Relaxed structures from a DFT study of interstitial O in amorphous In-Zn oxide (In:Zn = 2:1)

They can include metastable forms and reference structures, such as a clean host or a free molecule. Learned potentials proposed many of the starting structures, and made any amorphous part.

A periodic cell (In48O97Zn24, charge -1, net moment 1 μB), relaxed in HSE06:
169
Lattice="13.0123 0 0 0 13.0123 0 0 0 13.0123" pbc="T T T"
In 2.71 6.043 0.005
O 8.817 8.66 0.052
In 3.104 12.373 0.636
O 3.747 1.453 0.679
O 10.682 6.525 0.676
In 4.2 9.53 0.744
O 0.754 5.49 0.78
In 9.35 2.863 0.913
O 2.845 7.922 0.887
Zn 9.544 10.433 0.985
O 7.841 11.306 1.007
Zn 7.677 0.279 1.084
Zn 5.801 4.869 1.06
O 7.214 6.319 1.148
Zn 1.184 9.04 1.267
O 0.899 2.264 1.364
O 5.021 11.47 1.412
O 0.138 12.07 1.377
In 12.214 0.983 1.576
In 7.23 8.553 1.648
O 2.531 10.52 1.553
O 11.281 2.932 1.696
O 4.061 5.481 1.726
In 0.085 4.091 2.125
O 10.549 12.778 2.249
O 10.773 9.727 2.273
O 8.376 1.533 2.353
In 11.241 7.433 2.421
O 5.679 3.278 2.487
O 0.263 7.938 2.51
O 5.235 8.55 2.515
O 6.144 0.181 2.632
In 4.511 1.458 2.633
O 8.763 4.082 2.562
In 3.529 7.229 2.76
O 8.877 7.803 2.832
O 2.883 0.067 2.854
In 11.976 11.388 2.936
Zn 6.137 11.282 2.992
In 8.11 5.919 3.132
Zn 7.366 2.774 3.378
O 11.587 5.333 3.369
Zn 10.55 3.688 3.458
O 7.482 10.043 3.609
In 2.757 11.058 3.596
Zn 9.49 0.575 3.665
O 12.696 0.693 3.792
In 4.58 4.492 3.811
O 0.955 3.438 3.884
O 0.752 10.645 3.93
In 1.63 1.425 4.011
O 6.241 5.848 4.001
O 2.816 8.72 4.078
In 9.667 9.43 4.067
O 3.734 2.478 4.321
O 3.038 5.863 4.28
O 11.198 8.006 4.469
In 0.656 8.379 4.463
Zn 4.877 8.935 4.504
O 4.662 10.858 4.497
O 10.205 2.248 4.706
O 11.17 10.989 4.829
Zn 1.249 4.899 4.99
O 8.89 5.631 5.098
O 8.532 12.566 5.131
O 7.106 2.613 5.265
Zn 7.421 10.811 5.406
Zn 11.88 1.46 5.455
In 11.11 6.189 5.469
O 0.271 6.529 5.58
O 1.794 12.962 5.565
In 0.132 11.52 5.752
O 5.487 0.239 5.979
In 6.817 5.982 6.02
O 5.247 7.679 5.966
O 9.007 9.774 5.996
In 4.945 2.333 6.084
In 9.009 3.636 6.053
O 4.952 4.59 6.057
In 3.66 6.283 6.265
O 0.599 9.357 6.268
Zn 4.825 11.534 6.426
In 7.456 0.776 6.545
O 10.95 4.391 6.464
In 9.988 11.711 6.488
O 2.106 4.932 6.723
O 0.2 2.219 6.76
O 11.719 12.871 6.765
O 6.558 10.536 7.11
O 8.837 2.132 7.433
O 7.675 4.714 7.428
O 10.857 7.388 7.4
Zn 12.119 8.91 7.386
In 1.548 0.654 7.513
Zn 0.943 6.472 7.468
O 3.226 1.991 7.595
O 7.513 7.476 7.571
O 2.693 7.485 7.672
In 9.251 8.669 7.689
O 3.981 10.25 7.653
O 0.941 11.451 7.735
In 5.643 8.751 7.811
In 2.008 9.566 7.848
O 5.964 1.979 7.877
In 12.103 3.507 7.871
O 10.976 10.375 7.917
O 8.553 12.492 7.939
Zn 2.807 3.774 7.992
Zn 7.25 3.163 8.589
O 0.038 5.177 8.683
O 0.247 8.054 8.774
In 12.121 11.905 8.813
Zn 9.491 1.27 8.984
In 4.539 1.075 9.094
In 7.758 6.028 9.14
O 5.216 7.209 9.146
In 7.418 11.161 9.104
O 3.066 12.594 9.2
O 0.393 0.608 9.275
In 11.546 6.635 9.393
O 11.023 2.834 9.546
O 3.019 4.918 9.499
O 9.748 5.616 9.515
O 8.707 9.497 9.468
O 5.797 12.491 9.654
In 3.197 7.122 9.769
O 10.691 0.071 9.926
O 2.591 9.272 9.922
O 5.893 9.714 9.88
In 4.142 10.899 9.896
O 6.548 4.513 9.967
O 7.995 2.06 10.13
Zn 1.607 12.536 10.43
O 0.163 11.082 10.497
In 1.083 4.772 10.613
In 12.208 1.546 10.684
O 4.36 2.282 10.726
Zn 10.382 4.269 10.742
Zn 7.072 0.561 10.829
O 11.388 8.191 10.777
In 0.522 8.839 10.752
In 4.619 4.398 10.9
O 7.807 7.035 11.024
O 0.737 2.808 11.107
O 12.055 5.284 11.117
In 5.956 7.919 11.083
O 7.998 11.753 11.116
O 1.566 6.808 11.163
In 9.692 9.238 11.244
Zn 7.557 3.515 11.394
O 4.401 6.52 11.611
In 9.804 12.734 11.816
O 4.168 11.032 12.04
O 2.805 4.179 12.141
O 1.782 0.112 12.235
O 9.13 4.308 12.305
O 10.57 10.868 12.314
O 11.774 0.507 12.429
Zn 5.176 1.925 12.48
O 5.972 3.72 12.546
In 6.325 11.283 12.53
In 12.677 11.439 12.52
O 6.286 0.388 12.598
In 2.034 2.252 12.646
O 8.884 1.291 12.706
O 0.325 9.461 12.678
Zn 12.265 6.094 12.789
In 8.813 6.453 12.78
O 6.047 9.093 12.869

A periodic cell (In48O97Zn24, charge -2), relaxed in r2SCAN:
169
Lattice="13.0123 0 0 0 13.0123 0 0 0 13.0123" pbc="T T T"
O 8.766 8.788 0.084
In 4.257 9.591 0.608
O 8.37 11.785 0.619
O 3.64 1.343 0.696
O 0.742 5.55 0.743
O 10.671 6.598 0.665
In 9.383 3 0.891
O 2.883 7.986 0.863
Zn 5.796 4.83 1.03
Zn 9.653 10.407 0.97
In 2.377 12.547 0.962
O 7.164 6.286 1.149
Zn 7.448 0.378 1.253
O 0.943 2.249 1.279
Zn 1.259 9.095 1.31
O 0.272 12.132 1.366
O 5.893 10.656 1.456
In 12.213 1.067 1.61
O 2.707 10.586 1.648
O 11.327 3.021 1.7
O 4.024 5.456 1.703
In 7.109 8.724 1.716
In 0.154 4.109 2.079
O 10.893 9.743 2.246
O 8.506 1.592 2.262
O 10.641 12.805 2.274
In 11.294 7.437 2.419
O 5.674 3.279 2.467
O 0.348 7.93 2.503
In 4.51 1.434 2.629
O 8.791 4.12 2.606
O 5.248 8.35 2.686
O 6.165 0.303 2.771
In 3.487 7.24 2.755
O 8.865 7.852 2.796
O 2.846 0.046 2.996
In 12.047 11.43 2.954
In 8.084 5.967 3.112
Zn 6.127 11.477 3.168
Zn 7.362 2.698 3.335
O 11.628 5.377 3.371
Zn 10.582 3.737 3.472
O 7.636 10.182 3.543
Zn 9.492 0.585 3.633
O 12.743 0.701 3.824
In 4.558 4.501 3.775
In 2.797 11.001 3.758
O 0.94 3.449 3.876
O 0.757 10.646 3.938
O 6.241 5.794 4.022
In 9.691 9.461 4.022
In 1.655 1.463 4.191
O 2.807 8.745 4.151
O 3.691 2.481 4.321
O 2.992 5.865 4.273
O 11.242 8.043 4.463
In 0.639 8.375 4.485
Zn 4.907 8.89 4.529
O 4.742 10.835 4.55
O 10.221 2.249 4.668
O 11.18 11.008 4.825
Zn 1.199 4.917 4.98
O 8.904 5.673 5.106
O 8.54 12.598 5.092
O 7.112 2.619 5.24
Zn 7.428 10.803 5.367
Zn 11.85 1.466 5.468
In 11.093 6.203 5.47
O 0.259 6.537 5.603
O 1.827 12.894 5.635
In 0.109 11.508 5.797
O 5.462 0.248 5.995
In 9.014 3.633 6.029
In 6.806 5.964 6.026
O 5.236 7.641 5.983
O 9.008 9.77 5.97
In 4.923 2.354 6.075
O 4.921 4.575 6.057
In 3.631 6.264 6.271
O 0.594 9.369 6.288
O 10.981 4.358 6.422
In 7.452 0.797 6.515
Zn 4.832 11.556 6.488
In 9.97 11.72 6.461
O 0.218 2.208 6.742
O 2.065 4.916 6.712
O 11.694 12.899 6.779
O 6.554 10.525 7.047
O 8.869 2.116 7.419
O 7.667 4.682 7.423
O 10.883 7.379 7.386
Zn 12.121 8.916 7.41
Zn 0.922 6.466 7.482
In 1.508 0.615 7.582
O 3.176 1.979 7.586
O 7.511 7.45 7.562
In 9.25 8.639 7.646
O 3.967 10.25 7.643
O 2.666 7.483 7.679
In 5.631 8.728 7.792
O 0.878 11.443 7.796
O 5.91 2.024 7.881
In 12.071 3.47 7.896
In 1.992 9.578 7.889
O 10.957 10.37 7.892
O 8.545 12.494 7.904
Zn 2.749 3.754 7.987
Zn 7.232 3.169 8.59
O 0.032 5.164 8.681
O 0.237 8.059 8.798
In 12.007 11.917 8.862
Zn 9.439 1.214 9.011
In 7.407 11.129 9.025
In 4.489 1.084 9.085
In 7.794 5.986 9.144
O 5.211 7.121 9.092
O 3.02 12.579 9.185
O 0.295 0.601 9.316
O 9.793 5.545 9.402
In 11.551 6.632 9.407
O 8.726 9.495 9.414
O 3.011 4.887 9.485
O 10.959 2.819 9.56
O 5.747 12.472 9.559
In 3.19 7.093 9.763
O 5.906 9.662 9.77
In 4.171 10.896 9.931
O 10.597 0.046 10.046
O 7.867 1.97 10.022
O 6.6 4.481 10.04
O 2.608 9.27 9.956
Zn 1.553 12.454 10.376
O 0.122 11.034 10.469
In 1.062 4.768 10.614
Zn 6.981 0.493 10.775
In 12.091 1.523 10.761
O 4.185 2.213 10.792
Zn 10.331 4.269 10.752
In 0.521 8.842 10.801
In 4.636 4.346 10.906
O 11.399 8.153 10.857
O 7.937 7.127 10.954
In 5.978 7.836 10.991
O 7.962 11.724 10.997
O 0.667 2.796 11.06
O 12.028 5.264 11.12
O 1.545 6.825 11.167
In 9.66 9.233 11.215
Zn 7.625 3.297 11.479
O 4.391 6.45 11.575
O 4.361 11.033 12.034
O 2.764 4.203 12.112
In 9.616 12.754 12.059
O 1.604 0.115 12.152
O 10.607 10.851 12.234
O 9.095 4.449 12.284
O 8.935 1.685 12.415
O 11.678 0.5 12.543
Zn 5.106 1.802 12.504
In 2.071 2.252 12.499
In 6.521 11.196 12.518
In 12.613 11.494 12.476
O 6.322 0.358 12.612
O 5.941 3.599 12.551
O 6.045 8.87 12.741
O 0.453 9.589 12.72
Zn 12.226 6.131 12.76
In 8.756 6.546 12.82
In 2.722 6.077 13.003

A periodic cell (In48O97Zn24, charge -2), relaxed in HSE06:
169
Lattice="13.0123 0 0 0 13.0123 0 0 0 13.0123" pbc="T T T"
O 8.748 8.779 0.035
In 4.231 9.604 0.514
O 8.359 11.79 0.609
O 3.607 1.371 0.716
O 10.667 6.626 0.664
O 0.749 5.543 0.772
In 9.376 2.993 0.906
O 2.901 7.986 0.866
Zn 5.783 4.82 1.03
Zn 9.618 10.385 0.958
In 2.312 12.6 1.001
O 7.176 6.267 1.143
Zn 7.472 0.434 1.202
O 0.907 2.233 1.281
Zn 1.266 9.081 1.285
O 5.898 10.565 1.423
O 0.233 12.118 1.369
In 12.183 1.06 1.626
O 2.721 10.619 1.585
O 11.316 3.02 1.697
O 4.016 5.457 1.692
In 7.063 8.652 1.659
In 0.145 4.095 2.087
O 8.494 1.613 2.3
O 10.848 9.752 2.263
O 10.645 12.808 2.314
In 11.285 7.437 2.426
O 5.656 3.276 2.48
O 0.304 7.988 2.509
In 4.512 1.424 2.63
O 8.785 4.145 2.59
O 6.131 0.261 2.682
In 3.54 7.235 2.742
O 8.801 7.865 2.778
O 5.313 8.275 2.76
O 2.835 0.045 3.009
In 12.026 11.409 2.967
In 8.071 5.976 3.122
Zn 6.144 11.444 3.117
Zn 7.357 2.741 3.349
O 11.639 5.375 3.367
Zn 10.562 3.754 3.465
O 7.638 10.212 3.583
Zn 9.492 0.609 3.657
In 2.813 10.962 3.69
O 12.744 0.76 3.817
In 4.555 4.484 3.797
O 1.004 3.473 3.853
O 0.779 10.681 3.937
In 9.65 9.451 4.018
O 6.258 5.728 4.05
O 2.804 8.742 4.093
In 1.657 1.474 4.184
O 3.717 2.458 4.33
O 3.034 5.881 4.275
O 11.179 8.022 4.447
In 0.659 8.391 4.477
Zn 4.928 8.89 4.549
O 4.724 10.831 4.527
O 10.226 2.285 4.691
O 11.214 10.994 4.845
Zn 1.22 4.949 4.961
O 8.902 5.662 5.103
O 8.577 12.614 5.129
O 7.119 2.612 5.255
Zn 7.466 10.838 5.395
Zn 11.863 1.483 5.482
In 11.087 6.209 5.473
O 0.253 6.56 5.579
O 1.778 12.965 5.66
In 0.133 11.521 5.799
O 5.5 0.238 6.003
In 9.015 3.63 6.045
In 6.808 5.941 6.039
O 5.245 7.622 5.999
O 9.039 9.772 5.984
In 4.945 2.332 6.078
O 4.909 4.557 6.076
In 3.643 6.257 6.281
O 0.611 9.374 6.275
In 7.472 0.795 6.535
O 10.959 4.392 6.451
Zn 4.855 11.535 6.466
In 10.003 11.716 6.473
O 2.065 4.932 6.702
O 0.179 2.251 6.797
O 11.715 12.9 6.782
O 6.565 10.501 7.051
O 8.866 2.118 7.434
O 7.672 4.673 7.429
O 10.887 7.4 7.389
Zn 12.127 8.939 7.405
Zn 0.92 6.474 7.465
In 1.475 0.658 7.588
O 3.17 1.972 7.599
O 7.519 7.426 7.578
In 9.242 8.627 7.644
O 3.976 10.233 7.633
O 2.664 7.48 7.67
In 5.643 8.715 7.794
O 0.894 11.441 7.793
O 5.902 2.013 7.886
In 12.039 3.513 7.922
In 2.002 9.578 7.884
O 10.977 10.394 7.908
O 8.556 12.479 7.907
Zn 2.748 3.758 7.967
Zn 7.219 3.154 8.603
O 0.026 5.186 8.687
O 0.245 8.078 8.793
In 12.034 11.921 8.864
Zn 9.441 1.215 9.025
In 7.424 11.117 9.024
In 4.483 1.069 9.079
In 7.821 5.96 9.146
O 5.18 7.132 9.091
O 3.043 12.558 9.213
O 0.313 0.597 9.331
O 9.818 5.564 9.41
In 11.565 6.657 9.409
O 8.749 9.487 9.411
O 2.991 4.881 9.483
O 5.766 12.468 9.519
O 10.975 2.825 9.587
In 3.175 7.087 9.756
O 5.931 9.644 9.751
O 2.613 9.268 9.943
In 4.207 10.883 9.886
O 10.616 0.049 10.049
O 6.591 4.483 10.03
O 7.883 1.977 10.052
Zn 1.573 12.454 10.394
O 0.126 11.048 10.482
In 1.061 4.775 10.612
Zn 6.971 0.486 10.759
In 12.104 1.513 10.762
O 4.211 2.221 10.761
Zn 10.359 4.293 10.764
O 11.412 8.18 10.834
In 0.533 8.856 10.786
In 4.623 4.34 10.895
O 7.912 7.073 10.956
In 5.972 7.804 10.969
O 7.962 11.723 10.994
O 0.645 2.813 11.078
O 12.045 5.297 11.127
O 1.548 6.828 11.168
In 9.684 9.243 11.205
Zn 7.6 3.313 11.488
O 4.372 6.424 11.554
O 4.427 11.007 11.971
O 2.747 4.198 12.109
In 9.616 12.749 12.05
O 1.604 0.136 12.169
O 10.601 10.853 12.238
O 9.104 4.426 12.292
O 11.668 0.5 12.542
O 8.869 1.627 12.506
Zn 5.065 1.798 12.498
In 2.033 2.272 12.521
O 5.917 3.598 12.544
In 6.531 11.22 12.527
In 12.598 11.486 12.477
O 6.288 0.357 12.586
O 5.989 8.774 12.737
O 0.456 9.591 12.701
Zn 12.236 6.129 12.785
In 8.756 6.533 12.814
In 2.725 6.07 12.999
